Relaxed point defects in BaSr3Te4 (Pm-3m)

Each is one defect in a periodic cell, named by the atoms that it adds and removes. Nearby atoms may have rearranged, and its site needn't be the most stable one. Unless it was free, the lattice is the bulk crystal's, which may come from another functional.

Te in place of one Sr atom (Ba6Sr17Te25, charge -3, atomic moments summing to 0.6 μB), relaxed in r2SCAN:
48
Lattice="-6.8074 -6.8074 6.8074 -6.8074 6.8074 6.8074 -6.8074 0 -13.6148" pbc="T T T"
Te -6.38 -0.578 -10.264
Sr -10.162 0.078 -10.211
Sr -9.93 3.366 -7.155
Ba -6.814 0.213 -7.056
Sr -10.216 -3.39 -6.759
Ba -13.587 -0.003 -6.772
Te -10.217 -0.041 -6.778
Ba -13.58 -6.698 -6.66
Te -6.778 0.009 -3.47
Te -10.084 -3.43 -3.394
Sr -6.822 -3.364 -3.447
Te -13.603 -0.054 -3.404
Sr -10.225 -0.066 -3.43
Sr -17.002 0.102 -3.407
Sr -3.418 0.073 -3.427
Sr -13.543 3.17 -3.439
Te -10.1 3.312 -3.446
Sr -6.776 3.407 -3.251
Te -14.733 -4.522 -3.019
Sr -10.246 3.448 -0.085
Te -10.176 -6.778 0.001
Sr -10.223 -3.374 -0.042
Te -6.774 -3.368 -0.024
Te -16.97 0.017 -0.037
Ba -13.58 0.012 -0.038
Te -10.168 0.035 0.001
Ba -6.779 0.04 -0.045
Te -3.389 0.029 -0.013
Te -6.853 3.428 0.048
Te -13.605 3.466 0.008
Te -13.452 -3.277 0.422
Sr -6.797 -3.352 3.345
Te -3.382 -3.35 3.372
Sr -16.869 -0.019 3.369
Te -13.524 0.043 3.443
Sr -10.191 0.008 3.396
Te -6.825 0.054 3.372
Te -10.305 3.445 3.375
Sr -7.048 3.458 3.435
Te -10.18 -3.359 3.452
Te -6.738 -3.346 6.565
Te -6.8 3.424 6.75
Te -10.192 0.069 6.778
Sr -10.159 3.449 6.803
Sr -10.061 -3.368 6.909
Ba -13.583 0.018 6.86
Te -10.783 -3.035 10.067
Te -13.701 0.105 10.26

Ba in place of one Te atom (Ba7Sr18Te23, charge +2, atomic moments summing to 0.5 μB), relaxed in r2SCAN:
48
Lattice="-6.8074 -6.8074 6.8074 -6.8074 6.8074 6.8074 -6.8074 0 -13.6148" pbc="T T T"
Te -6.867 -0.025 -10.204
Sr -10.125 -3.567 -7.138
Ba -6.804 -0.062 -6.813
Te -3.411 -0.018 -6.752
Te -13.601 3.329 -6.796
Sr -10.241 3.456 -6.819
Te -13.482 -3.468 -6.667
Te -10.205 -0.15 -6.582
Ba -10.222 -2.117 -3.414
Te -13.396 -0.15 -3.397
Te -7.037 -0.148 -3.414
Sr -3.399 -0.074 -3.367
Sr -10.217 0.999 -3.399
Sr -13.644 3.451 -3.445
Te -10.213 3.97 -3.407
Sr -13.924 -3.571 -3.303
Te -10.224 -0.154 -0.226
Te -6.939 -3.472 -0.139
Te -17.015 -0.02 -0.057
Te -13.558 3.342 -0.073
Ba -13.623 -0.061 0.004
Ba -6.815 -0.076 -0.001
Te -3.418 -0.079 0
Te -6.828 3.327 -0.015
Sr -10.184 3.459 0.009
Te -13.668 -3.467 0.067
Sr -10.295 -3.566 0.324
Sr -13.317 3.24 3.301
Sr -6.807 -3.488 3.402
Sr -13.589 -3.356 3.439
Sr -10.179 -0.083 3.41
Te -6.813 -0.103 3.404
Sr -3.444 -0.083 3.395
Te -13.561 -0.023 3.397
Sr -17.021 0.363 3.401
Te -10.118 3.323 3.363
Sr -6.812 3.335 3.402
Te -3.507 3.324 3.441
Te -10.214 -3.481 3.536
Sr -10.22 3.327 6.746
Ba -13.612 -0.066 6.809
Te -10.204 -0.078 6.807
Ba -6.808 -0.073 6.806
Ba -6.815 6.743 6.804
Sr -10.208 -3.481 6.865
Te -10.209 3.328 10.075
Te -13.618 -0.054 10.211
Sr -10.221 -0.074 10.173

Ba in place of one Te atom (Ba7Sr18Te23, charge +4), loosely relaxed in r2SCAN:
48
Lattice="-6.8074 -6.8074 6.8074 -6.8074 6.8074 6.8074 -6.8074 0 -13.6148" pbc="T T T"
Te -6.576 0.218 -10.196
Sr -10.038 -3.232 -7.493
Te -10.176 -0.058 -6.766
Ba -13.607 0.016 -6.807
Ba -6.761 0.039 -6.778
Te -13.59 3.416 -6.787
Sr -10.269 3.368 -6.759
Te -13.374 -3.39 -6.555
Ba -11.086 -4.275 -4.287
Sr -13.583 3.373 -3.474
Te -6.838 -0.077 -3.393
Te -13.577 -0.048 -3.374
Sr -3.375 0.016 -3.367
Sr -10.173 0.083 -3.364
Te -10.193 3.196 -3.395
Sr -6.727 3.343 -3.355
Sr -14.264 -3.229 -3.201
Te -6.886 -3.395 -0.102
Te -10.184 -6.735 -0.012
Te -13.604 -3.365 -0.001
Te -10.208 -0.093 -0.032
Ba -13.589 0.04 0.043
Ba -6.795 0.007 0.018
Te -3.394 0.051 0.013
Sr -10.194 3.337 0.032
Te -13.649 3.443 -0.015
Te -6.856 3.416 -0.017
Te -17.004 0.223 0.224
Sr -10.195 -3.396 0.377
Sr -6.799 -3.383 3.324
Sr -3.473 0.067 3.339
Te -10.157 3.407 3.338
Sr -10.177 -0.015 3.433
Te -6.804 -0.027 3.425
Te -13.627 0.058 3.431
Sr -13.313 3.414 3.392
Sr -6.913 3.417 3.392
Te -3.691 3.467 3.477
Te -10.173 -3.403 3.568
Sr -16.797 -0.59 3.625
Sr -10.208 3.418 6.649
Ba -13.574 0.012 6.844
Te -10.179 -0.008 6.811
Ba -6.847 6.786 6.774
Sr -10.301 -3.384 6.869
Te -10.174 3.462 9.885
Sr -10.272 0.078 10.144
Te -13.601 0.07 10.233

Ba in place of one Te atom (Ba7Sr18Te23, charge -2), loosely relaxed in r2SCAN:
48
Lattice="-6.8074 -6.8074 6.8074 -6.8074 6.8074 6.8074 -6.8074 0 -13.6148" pbc="T T T"
Te -6.837 -0.009 -10.209
Sr -10.188 -3.415 -7.145
Ba -13.603 -6.804 -6.794
Te -13.571 -3.404 -6.753
Ba -13.603 -0.005 -6.794
Te -10.209 0 -6.827
Ba -6.808 -0.002 -6.812
Te -3.41 -0.007 -6.783
Te -13.606 3.402 -6.805
Sr -10.223 3.403 -6.806
Sr -13.938 -3.412 -3.367
Ba -10.239 -3.336 -3.397
Te -13.635 0.004 -3.399
Te -6.791 0.001 -3.41
Sr -3.396 0 -3.391
Sr -10.213 0.211 -3.406
Sr -13.632 3.406 -3.421
Te -10.212 3.422 -3.403
Te -6.856 -3.404 -0.058
Te -13.601 -3.405 -0.008
Te -17.019 -0.011 -0.036
Ba -13.619 -0.002 0
Te -10.217 0.002 0.017
Ba -6.823 -0.006 -0.016
Te -3.406 -0.001 0.002
Te -13.627 3.403 -0.002
Sr -10.203 3.406 -0.001
Te -6.82 3.402 -0.001
Sr -10.232 -3.412 0.339
Sr -13.6 -3.406 3.418
Sr -6.808 -3.405 3.402
Sr -17.016 -0.16 3.397
Te -13.58 -0.018 3.398
Sr -10.199 -0.006 3.415
Te -6.81 -0.021 3.402
Sr -3.419 -0.008 3.392
Sr -13.308 3.39 3.361
Te -10.108 3.401 3.395
Sr -6.816 3.403 3.403
Te -3.524 3.4 3.41
Te -10.191 -3.408 3.543
Ba -13.633 0.004 6.79
Te -10.214 -0.001 6.809
Sr -10.199 3.403 6.758
Sr -10.229 -3.405 6.853
Te -10.231 3.402 10.069
Te -13.619 0.018 10.208
Sr -10.225 0.002 10.196

Ba in place of one Te atom (Ba7Sr18Te23, charge -4), relaxed in r2SCAN:
48
Lattice="-6.8074 -6.8074 6.8074 -6.8074 6.8074 6.8074 -6.8074 0 -13.6148" pbc="T T T"
Sr -10.202 -0.005 -10.202
Te -6.827 -0.01 -10.207
Sr -10.173 -3.405 -6.929
Ba -13.591 -6.783 -6.782
Ba -13.594 -0.022 -6.784
Te -10.213 0.01 -6.832
Ba -6.811 -0.004 -6.807
Sr -10.203 3.402 -6.823
Sr -13.759 -3.407 -3.365
Ba -10.221 -3.383 -3.401
Sr -17.011 0.003 -3.4
Te -13.634 0.009 -3.4
Te -6.79 0.01 -3.409
Sr -3.418 0.002 -3.414
Sr -10.207 0.206 -3.41
Sr -13.629 3.405 -3.395
Te -10.213 3.409 -3.403
Te -13.542 3.402 -0.08
Te -17.017 -0.017 -0.031
Ba -13.616 -0.004 -0.002
Te -10.216 0.011 0.02
Ba -6.834 -0.022 -0.028
Te -3.405 0 0.001
Sr -10.223 3.405 0.014
Te -6.807 3.405 0.003
Te -10.217 6.795 0.021
Te -13.692 -3.408 0.077
Sr -10.251 -3.407 0.118
Te -6.75 -3.403 0.054
Sr -13.604 -3.405 3.394
Te -10.209 -3.405 3.446
Sr -6.808 -3.404 3.401
Sr -17.019 -0.189 3.404
Te -13.592 -0.015 3.395
Sr -10.222 -0.004 3.396
Te -6.811 -0.002 3.4
Sr -13.511 3.403 3.365
Te -10.173 3.404 3.406
Sr -6.808 3.404 3.403
Te -3.453 3.402 3.397
Sr -10.211 -3.404 6.822
Te -6.87 -3.402 6.751
Ba -13.645 0.025 6.778
Te -10.216 0 6.808
Sr -10.216 3.405 6.789
Te -6.81 3.405 6.806
Te -13.618 0.002 10.208
Te -10.213 3.402 10.164

Ba in place of one Te atom (Ba7Sr18Te23, charge +3, atomic moments summing to 0.3 μB), relaxed in r2SCAN:
48
Lattice="-6.8074 -6.8074 6.8074 -6.8074 6.8074 6.8074 -6.8074 0 -13.6148" pbc="T T T"
Te -6.848 -0.003 -10.199
Sr -10.205 -3.551 -7.224
Ba -6.811 -0.062 -6.806
Te -3.417 0.005 -6.769
Te -13.581 3.332 -6.781
Sr -10.231 3.467 -6.833
Te -13.499 -3.465 -6.681
Te -10.21 -0.181 -6.549
Sr -14.006 -3.559 -3.381
Ba -10.23 -2.13 -3.416
Te -13.359 -0.184 -3.402
Te -7.077 -0.186 -3.407
Sr -3.381 -0.071 -3.361
Sr -10.212 1.01 -3.402
Sr -13.659 3.461 -3.435
Te -10.213 3.95 -3.403
Te -10.217 -0.188 -0.262
Te -6.915 -3.466 -0.117
Te -13.564 -3.467 -0.032
Ba -13.615 -0.062 -0.002
Ba -6.806 -0.065 0.007
Te -3.415 -0.077 -0.007
Te -17.007 0.005 -0.043
Te -13.664 3.341 0.032
Te -6.847 3.33 -0.026
Sr -10.196 3.469 0.024
Sr -10.212 -3.551 0.409
Sr -6.807 -3.482 3.402
Sr -13.573 -3.346 3.433
Sr -10.172 -0.082 3.429
Te -6.813 -0.099 3.404
Sr -3.452 -0.084 3.373
Te -13.576 -0.003 3.391
Sr -17.02 0.268 3.401
Sr -13.239 3.252 3.385
Te -10.09 3.326 3.36
Sr -6.813 3.337 3.403
Te -3.538 3.323 3.441
Te -10.213 -3.478 3.569
Sr -10.196 3.329 6.738
Ba -13.61 -0.068 6.812
Te -10.206 -0.076 6.808
Ba -6.816 -0.064 6.798
Ba -6.818 6.74 6.8
Sr -10.232 -3.478 6.871
Te -10.21 3.329 10.038
Sr -10.241 -0.073 10.163
Te -13.619 -0.048 10.21

Ba in place of one Te atom (Ba7Sr18Te23, charge +1, atomic moments summing to 0.8 μB), relaxed in r2SCAN:
48
Lattice="-6.8074 -6.8074 6.8074 -6.8074 6.8074 6.8074 -6.8074 0 -13.6148" pbc="T T T"
Te -6.884 -0.051 -10.206
Sr -10.205 -3.588 -7.067
Te -13.607 -3.459 -6.791
Ba -6.804 -0.067 -6.815
Te -13.601 3.337 -6.796
Sr -10.226 3.444 -6.824
Ba -13.611 6.75 -6.805
Te -10.212 -0.13 -6.611
Sr -13.869 -3.59 -3.394
Ba -10.213 -2.126 -3.409
Te -13.422 -0.129 -3.405
Te -7.007 -0.129 -3.406
Sr -3.4 -0.076 -3.367
Sr -10.216 0.968 -3.402
Sr -13.642 3.439 -3.42
Te -10.215 3.977 -3.407
Te -10.214 -0.131 -0.197
Te -17.015 -0.046 -0.076
Te -13.64 -3.468 0.022
Te -6.821 -3.461 -0.017
Ba -13.623 -0.066 0.004
Ba -6.807 -0.069 -0.001
Te -3.409 -0.073 0.003
Te -13.594 3.337 -0.026
Te -6.829 3.334 -0.015
Sr -10.202 3.445 0.014
Te -10.22 6.761 0.075
Sr -10.221 -3.588 0.256
Sr -6.809 -3.483 3.403
Sr -13.594 -3.367 3.416
Sr -10.182 -0.086 3.401
Te -6.811 -0.08 3.402
Sr -3.439 -0.085 3.403
Te -13.543 -0.049 3.397
Sr -17.021 0.478 3.402
Sr -13.366 3.219 3.391
Te -10.131 3.321 3.386
Sr -6.811 3.341 3.402
Te -3.491 3.32 3.419
Te -10.219 -3.483 3.496
Sr -10.222 -3.476 6.834
Ba -13.623 -0.059 6.803
Te -10.211 -0.074 6.803
Ba -6.812 -0.068 6.804
Sr -10.206 3.332 6.778
Te -10.208 3.328 10.115
Te -13.617 -0.063 10.21
Sr -10.218 -0.075 10.173

Ba in place of one Te atom (Ba7Sr18Te23, charge -1, atomic moments summing to 0.3 μB), loosely relaxed in r2SCAN:
48
Lattice="-6.8074 -6.8074 6.8074 -6.8074 6.8074 6.8074 -6.8074 0 -13.6148" pbc="T T T"
Te -6.825 -0.001 -10.211
Sr -10.234 -3.421 -7.169
Ba -13.604 -6.802 -6.798
Te -13.598 -3.405 -6.781
Ba -13.606 -0.009 -6.797
Te -10.209 -0.019 -6.811
Ba -6.806 -0.002 -6.814
Te -3.408 0.004 -6.795
Sr -10.237 3.403 -6.815
Sr -13.956 -3.417 -3.414
Ba -10.251 -3.296 -3.401
Te -13.622 -0.01 -3.401
Te -6.809 -0.015 -3.412
Sr -3.399 0 -3.391
Sr -10.214 0.234 -3.405
Sr -13.643 3.405 -3.434
Te -10.21 3.432 -3.404
Te -13.572 -3.404 -0.038
Te -6.82 -3.405 -0.023
Te -17.017 -0.003 -0.026
Ba -13.619 -0.002 0
Te -10.217 -0.016 0.001
Ba -6.821 -0.01 -0.014
Te -3.406 -0.001 0.001
Te -13.657 3.404 0.025
Sr -10.191 3.405 0.007
Te -6.811 3.401 0.006
Sr -10.181 -3.417 0.365
Sr -13.589 -3.405 3.43
Sr -6.808 -3.406 3.403
Sr -17.013 -0.156 3.397
Te -13.587 -0.01 3.397
Sr -10.2 -0.009 3.413
Te -6.81 -0.02 3.403
Sr -3.418 -0.01 3.392
Sr -13.296 3.384 3.409
Te -10.104 3.399 3.387
Sr -6.815 3.403 3.403
Te -3.527 3.399 3.421
Te -10.198 -3.408 3.559
Ba -13.629 0.006 6.791
Te -10.214 -0.003 6.807
Sr -10.198 3.402 6.753
Te -6.808 3.402 6.802
Sr -10.229 -3.406 6.862
Te -10.228 3.4 10.06
Te -13.621 0.016 10.208
Sr -10.224 0.002 10.196

Sr in place of one Te atom (Ba6Sr19Te23, charge +2), loosely relaxed in r2SCAN:
48
Lattice="-6.8074 -6.8074 6.8074 -6.8074 6.8074 6.8074 -6.8074 0 -13.6148" pbc="T T T"
Te -6.624 0.173 -10.215
Sr -10.085 -3.307 -7.08
Ba -13.592 0.033 -6.817
Te -10.175 0.016 -6.845
Ba -6.779 0.013 -6.803
Te -13.611 3.439 -6.785
Sr -10.25 3.381 -6.822
Te -13.462 -3.382 -6.605
Sr -14.288 -3.158 -3.402
Sr -10.176 -0.122 -3.412
Te -13.646 0.043 -3.402
Te -6.782 -0.037 -3.42
Sr -3.397 0.004 -3.4
Te -10.167 3.111 -3.434
Sr -6.721 3.319 -3.404
Sr -13.604 3.414 -3.438
Sr -11.091 -4.231 -3.341
Te -10.189 -6.673 -0.187
Te -13.489 -3.39 -0.176
Te -13.566 3.427 -0.055
Te -6.777 -3.391 0.012
Ba -13.569 0.027 0
Te -10.181 -0.008 0.005
Ba -6.78 0.013 -0.009
Te -3.375 0.045 0.01
Sr -10.196 3.371 0.012
Te -6.843 3.421 -0.019
Te -16.989 0.086 0.124
Sr -10.075 -3.306 0.318
Te -3.375 -3.34 3.309
Sr -6.778 -3.374 3.439
Sr -16.768 -0.627 3.382
Te -13.549 -0.065 3.395
Sr -10.174 0.013 3.438
Te -6.808 -0.002 3.403
Sr -3.439 0.04 3.371
Sr -13.578 3.391 3.395
Te -10.268 3.421 3.373
Sr -6.97 3.425 3.401
Te -3.724 3.457 3.427
Te -10.171 -3.405 3.532
Ba -6.794 -6.78 6.795
Sr -10.263 -3.379 6.843
Ba -13.583 0.017 6.808
Te -10.183 0.009 6.832
Sr -10.203 3.43 6.764
Te -13.647 0.056 10.214
Sr -10.287 0.095 10.207

Sr in place of one Te atom (Ba6Sr19Te23, charge +4), loosely relaxed in r2SCAN:
48
Lattice="-6.8074 -6.8074 6.8074 -6.8074 6.8074 6.8074 -6.8074 0 -13.6148" pbc="T T T"
Te -6.762 -0.072 -10.196
Sr -9.921 -3.413 -7.195
Te -10.148 -0.034 -6.87
Sr -10.356 3.302 -6.879
Ba -13.55 -6.659 -6.792
Ba -13.572 -0.068 -6.805
Ba -6.791 -0.045 -6.757
Te -12.715 -3.363 -5.697
Sr -10.257 -0.006 -3.515
Te -10.138 3.146 -3.499
Sr -13.618 3.46 -3.492
Te -6.833 -0.087 -3.404
Te -13.668 0.244 -3.4
Sr -6.72 3.31 -3.382
Sr -3.407 0.02 -3.296
Sr -14.492 -2.75 -3.2
Sr -11.632 -4.524 -2.749
Te -10.195 -6.484 -0.509
Te -13.392 -3.406 -0.208
Te -6.792 -3.379 -0.13
Te -16.922 -0.071 -0.116
Te -10.149 -0.082 -0.119
Sr -10.199 3.324 -0.083
Ba -13.52 0.035 -0.019
Ba -6.754 0.025 0.014
Te -3.338 0.076 0.018
Te -13.509 3.409 0.006
Te -6.93 3.429 -0.04
Sr -10.032 -3.286 0.491
Sr -16.74 -0.623 3.11
Sr -6.744 -3.355 3.191
Te -3.43 -3.332 3.25
Te -10.205 3.44 3.308
Te -13.542 -0.04 3.354
Sr -10.149 0.012 3.431
Te -6.816 -0.04 3.421
Sr -3.43 0.03 3.372
Sr -13.359 3.369 3.356
Sr -6.991 3.437 3.414
Te -3.813 3.422 3.387
Te -10.139 -3.41 3.634
Sr -10.167 3.429 6.731
Ba -13.613 0.021 6.782
Te -10.179 -0.035 6.798
Te -6.828 3.441 6.793
Sr -10.479 -3.38 6.899
Sr -10.392 0.159 10.12
Te -13.713 0.122 10.209

Sr in place of one Te atom (Ba6Sr19Te23, charge +3, atomic moments summing to 0.2 μB), relaxed in r2SCAN:
48
Lattice="-6.8074 -6.8074 6.8074 -6.8074 6.8074 6.8074 -6.8074 0 -13.6148" pbc="T T T"
Te -6.586 0.208 -10.247
Sr -10.178 -3.399 -6.983
Sr -10.275 3.338 -6.872
Te -13.564 -3.367 -6.773
Te -10.194 -0.035 -6.836
Ba -6.832 -0.043 -6.785
Te -13.611 3.449 -6.797
Sr -14.246 -3.172 -3.613
Te -13.596 0.006 -3.45
Te -10.159 3.145 -3.469
Sr -13.611 3.392 -3.451
Sr -10.178 -0.076 -3.445
Te -6.786 -0.037 -3.427
Sr -6.731 3.335 -3.366
Sr -3.382 0.017 -3.345
Sr -11.249 -4.422 -2.412
Te -10.192 -6.583 -0.266
Te -13.4 -3.399 -0.234
Ba -13.561 0.014 -0.055
Te -6.782 -3.369 -0.039
Te -16.97 -0.016 -0.043
Te -10.166 -0.012 -0.036
Ba -6.75 0.043 -0.013
Te -3.361 0.038 0.023
Te -13.591 3.405 -0.048
Sr -10.203 3.376 -0.023
Te -6.873 3.447 -0.027
Sr -9.961 -3.196 0.583
Sr -16.778 -0.594 3.162
Sr -6.741 -3.369 3.445
Te -3.36 -3.353 3.354
Te -13.578 -0.032 3.351
Te -6.82 0.011 3.372
Sr -3.455 0.012 3.375
Sr -13.492 3.398 3.369
Sr -6.946 3.441 3.391
Te -3.69 3.431 3.424
Te -10.237 3.451 3.353
Sr -10.175 0.063 3.457
Te -10.182 -3.386 3.649
Ba -6.781 -6.771 6.753
Ba -13.584 0.032 6.777
Te -10.2 0.034 6.816
Ba -6.808 0.05 6.752
Sr -10.184 3.441 6.786
Sr -10.294 -3.369 6.885
Te -13.655 0.058 10.169
Sr -10.284 0.083 10.162
